Monoclinic Sc10SbAs7Se2 from first principles

Sc10SbAs7Se2 was modelled from Sc5Sb4Te (I4/m; itself a constructed crystal) by replacing Te by Se, then replacing 87.5% of the Sb by As in an ordered pattern.

How was it computed?
The geometry is from r2SCAN (500 eV cutoff) under symmetry constraints. Values from the hybrid HSE06 follow a separate relaxation.

Computing times, on virtual CPUs of a shared AMD EPYC server
Method | k-points | One run
r2SCAN | 5×3×3 | 84 s on 2 CPUs
r2SCAN+SOC | 5×3×3 | 2.1 min on 4 CPUs
HSE06 | 5×3×3 | 2.8 min on 6 CPUs
HISS | 5×3×3 | 2.3 min on 6 CPUs
One run is the wall time to compute the 20-atom cell from scratch, at fixed geometry with those k-points, plus any analysis of its bands, orbitals and charges, which differs between methods.

HSE06 tends to make a metal's bands too wide and its moments too large, so a GGA is often nearer to measurement. The density of states is a broadened average over interpolated bands, and can be 20% or more from the value at the Fermi level itself.

Where are the atoms?
The crystal is monoclinic (Pm). Its primitive cell in fractional coordinates:
a, b, c = 5.522, 8.713, 8.723 Å; α, β, γ = 90.02°, 90°, 90°
Sc 0 0.9966 0.987
Sc 0.5 0.5 0.5007
Sc 0 0.6024 0.8062
Sc 0.5 0.1031 0.3084
Sc 0.5 0.8963 0.6935
Sc 0 0.4106 0.1899
Sc 0 0.7927 0.4005
Sc 0.5 0.3077 0.898
Sc 0.5 0.6939 0.1019
Sc 0 0.1962 0.6145
As 0 0.3007 0.9019
As 0.5 0.7967 0.3988
As 0.5 0.2015 0.6037
As 0 0.7052 0.0988
As 0 0.8962 0.6975
As 0.5 0.4005 0.2017
As 0.5 0.6014 0.7985
Sb 0 0.1017 0.2982
Se 0.5 0.0001 0.9982
Se 0 0.4965 0.5022

What does the calculation predict?
Property | Method and value
Formation energy (eV/atom) | r2SCAN gives −1.637, HSE06 gives −1.619
Volume per atom (Å³) | r2SCAN gives 20.98, HSE06 gives 20.85
Density of states within 0.4 eV of E_F (states/eV per atom) | r2SCAN gives 0.26, HSE06 gives 0.21

It has no band gap in r2SCAN, and the states at the Fermi level are mainly Sc d. It has none in HSE06 or HISS either.

What is known of its stability?
At 0 K, the machine-learned potential PET-OMAD-S finds no imaginary vibration in a supercell of 40 atoms. Its r2SCAN energy of mixing from Sc5Sb4Se and Sc5As4Se in the I4/m structure is +14 meV/atom.